Relaxed structures: P-4m2 InGaAs2(112) [zincblende (110)] on P-4m2 HgCdTe2(100) [zincblende (110)]

2 cells of InGaAs2(112) on 3 of HgCdTe2(100), with [11-1] along [011]; the film is strained by −3.0% and −3.8% in the plane and +2.5% along its normal. The learned potential PET-MAD placed the film on the substrate, for up to three pairs of terminations. DFT then relaxed up to 6 Å on each side of the interface, with the rest of the substrate held and the rest of the film rigid, and the same atoms of each slab alone.

The strained slab of P-4m2 InGaAs2(112) [zincblende (110)] alone (44 As, 22 Ga and 22 In atoms), relaxed in r2SCAN+rVV10:
88
Lattice="4.6089 6.5552 0 -9.2178 6.5552 0 0 0 35.84" pbc="T T F"
As -2.611 4.863 6.879
As -7.22 8.14 6.879
As -0.228 7.81 7.08
As -4.838 11.088 7.08
In -0.188 0.481 7.656
In -4.797 3.758 7.656
Ga 2.196 3.805 7.75
Ga -2.412 7.083 7.75
In -1.693 4.048 9.229
In -6.302 7.325 9.229
As 0.745 4.881 9.346
Ga 0.667 7.311 9.333
As -3.864 8.158 9.346
Ga -3.942 10.589 9.333
As -1.638 1.481 9.531
As -6.246 4.758 9.531
As -0.412 8.131 11.411
As -5.021 11.408 11.411
Ga -0.462 0.721 11.557
Ga -5.07 3.998 11.557
In 1.781 3.985 11.557
As -2.753 4.698 11.568
In -2.827 7.263 11.557
As -7.362 7.975 11.568
As -1.579 1.568 13.559
As -6.188 4.845 13.559
Ga -1.649 3.983 13.658
Ga -6.258 7.261 13.658
In 0.612 7.284 13.654
In -3.996 10.562 13.654
As 0.647 4.721 13.753
As -3.962 7.999 13.753
As -2.749 4.82 15.691
As -7.358 8.098 15.691
In -0.557 0.704 15.786
In -5.166 3.982 15.786
Ga 1.79 3.958 15.79
Ga -2.819 7.236 15.79
As -0.523 7.974 15.885
As -5.132 11.251 15.885
As 0.69 4.795 17.823
As -3.918 8.072 17.823
In -1.727 3.957 17.918
In -6.336 7.234 17.918
Ga 0.62 7.211 17.922
Ga -3.989 10.488 17.922
As -1.693 1.393 18.017
As -6.302 4.671 18.017
In 1.712 3.932 20.049
In -2.897 7.209 20.049
As -0.48 8.047 19.955
As -5.088 11.325 19.955
Ga -0.55 0.63 20.054
Ga -5.159 3.908 20.054
As -2.863 4.646 20.149
As -7.472 7.923 20.149
As -1.649 1.467 22.087
As -6.258 4.745 22.087
Ga -1.72 3.883 22.186
Ga -6.329 7.161 22.186
In 0.542 7.184 22.181
In -4.067 10.461 22.181
As 0.576 4.621 22.281
As -4.033 7.898 22.281
In -0.602 0.618 24.285
Ga 1.738 3.833 24.286
In -5.211 3.896 24.285
As -2.773 4.689 24.26
Ga -2.871 7.111 24.286
As -7.382 7.967 24.26
As -0.577 7.882 24.421
As -5.186 11.16 24.421
As 0.621 4.706 26.298
As -3.988 7.983 26.298
As -1.753 1.299 26.511
As -6.362 4.577 26.511
Ga 0.548 7.122 26.502
Ga -4.061 10.399 26.502
In -1.806 3.877 26.59
In -6.415 7.154 26.59
Ga -0.264 0.272 28.109
Ga -4.873 3.549 28.109
In 2.032 3.641 28.155
In -2.577 6.919 28.155
As -0.237 7.795 28.749
As -4.846 11.073 28.749
As -2.849 4.493 28.957
As -7.458 7.771 28.957

The interface (44 As, 15 Cd, 22 Ga, 15 Hg, 22 In and 30 Te atoms), relaxed in r2SCAN+rVV10:
148
Lattice="4.6089 6.5552 0 -9.2178 6.5552 0 0 0 60.48" pbc="T T F"
Te -2.307 4.779 7.751
Te 2.302 4.779 7.751
Te -2.307 11.334 7.751
Hg -4.61 6.106 8.55
Hg -0.001 6.106 8.55
Hg -4.61 12.661 8.55
Cd -2.302 3.359 10.192
Cd 2.307 3.359 10.192
Cd -2.302 9.914 10.192
Te 0.002 1.704 10.293
Te -4.607 8.259 10.293
Te 0.002 8.259 10.293
Hg 0 0 12.574
Te -2.304 4.909 12.574
Te 2.304 4.909 12.574
Hg -4.609 6.555 12.574
Hg 0 6.555 12.574
Te -2.304 11.464 12.574
Te 0 1.646 14.878
Cd -2.304 3.278 14.878
Cd 2.305 3.278 14.878
Te -4.609 8.201 14.878
Te 0 8.201 14.878
Cd -2.304 9.833 14.878
Hg 0 0 17.183
Te -2.304 4.909 17.183
Te 2.304 4.909 17.183
Hg -4.609 6.555 17.183
Hg 0 6.555 17.183
Te -2.304 11.464 17.183
Te 0 1.646 19.487
Cd -2.304 3.278 19.487
Cd 2.305 3.278 19.487
Te -4.609 8.201 19.487
Te 0 8.201 19.487
Cd -2.304 9.833 19.487
Hg 0 0 21.792
Te -2.304 4.909 21.792
Te 2.304 4.909 21.792
Hg -4.609 6.555 21.792
Hg 0 6.555 21.792
Te -2.304 11.464 21.792
Te 0 1.646 24.096
Cd -2.304 3.278 24.096
Cd 2.305 3.278 24.096
Te -4.609 8.201 24.096
Te 0 8.201 24.096
Cd -2.304 9.833 24.096
Te 2.248 5.07 26.306
Hg -4.569 6.339 26.273
Hg -0.191 6.534 26.36
Te -2.341 11.434 26.368
Hg -4.6 13.096 26.377
Te -2.296 4.71 26.532
Te 0.539 1.788 28.486
Te -4.6 8.197 28.537
Te -0.212 8.306 28.587
Cd -2.093 2.675 28.663
Cd -2.436 9.998 28.782
Cd 2.388 4.181 28.95
As -0.436 4.802 30.637
In -7.796 7.158 30.927
As -5.406 8.209 31.023
As -2.996 11.157 31.029
Ga -0.224 7.179 31.096
As 2.138 7.69 31.123
Ga -5.41 10.703 31.067
In -2.582 3.686 31.568
As -1.624 8.092 32.932
In 0.451 4.016 33.042
In -4.034 7.207 33.014
Ga -1.859 10.501 33.107
As 2.875 4.839 33.21
As 0.633 1.435 33.294
As -4.141 4.662 33.322
Ga 2.953 7.247 33.357
In -0.707 7.23 35.247
As -2.859 11.34 35.192
Ga -2.912 3.942 35.344
Ga -7.447 7.211 35.312
As -5.128 7.885 35.332
As 1.716 8.092 35.263
In -5.263 10.44 35.335
As -0.613 4.661 35.357
As 0.61 1.498 37.334
As -3.998 4.775 37.334
Ga 0.54 3.914 37.433
Ga -4.069 7.191 37.433
In 2.802 7.215 37.429
In -1.807 10.492 37.429
As 2.836 4.651 37.528
As -1.773 7.929 37.528
As -0.559 4.75 39.466
As -5.168 8.028 39.466
In -2.977 3.912 39.561
In -7.586 7.189 39.561
Ga -0.63 7.166 39.565
Ga -5.239 10.444 39.565
As 1.666 7.904 39.66
As -2.943 11.181 39.66
As 2.88 4.725 41.598
As -1.729 8.003 41.598
In 0.462 3.887 41.693
Ga 2.809 7.141 41.697
In -4.147 7.164 41.693
Ga -1.8 10.418 41.697
As 0.496 1.324 41.792
As -4.112 4.601 41.792
As 1.71 7.978 43.73
As -2.899 11.255 43.73
Ga -2.969 3.838 43.829
Ga -7.578 7.116 43.829
In -0.708 7.139 43.825
In -5.317 10.417 43.825
As -0.674 4.576 43.924
As -5.282 7.854 43.924
As 0.54 1.397 45.862
As -4.069 4.675 45.862
Ga 0.47 3.813 45.961
Ga -4.139 7.091 45.961
In 2.731 7.114 45.957
In -1.878 10.392 45.957
As 2.765 4.551 46.056
As -1.843 7.829 46.056
As -0.584 4.619 48.035
As -5.192 7.897 48.035
In -3.022 3.826 48.06
Ga -0.682 7.041 48.061
In -7.631 7.103 48.06
Ga -5.291 10.319 48.061
As 1.612 7.812 48.196
As -2.997 11.09 48.196
As 2.81 4.636 50.073
As -1.799 7.913 50.073
As 0.436 1.23 50.286
As -4.172 4.507 50.286
Ga 2.737 7.052 50.277
Ga -1.872 10.329 50.277
In 0.383 3.807 50.365
In -4.226 7.085 50.365
Ga -2.683 3.479 51.884
Ga -7.292 6.757 51.884
In -0.387 6.849 51.93
In -4.996 10.127 51.93
As 1.952 7.726 52.524
As -2.657 11.003 52.524
As -0.659 4.423 52.732
As -5.268 7.701 52.732
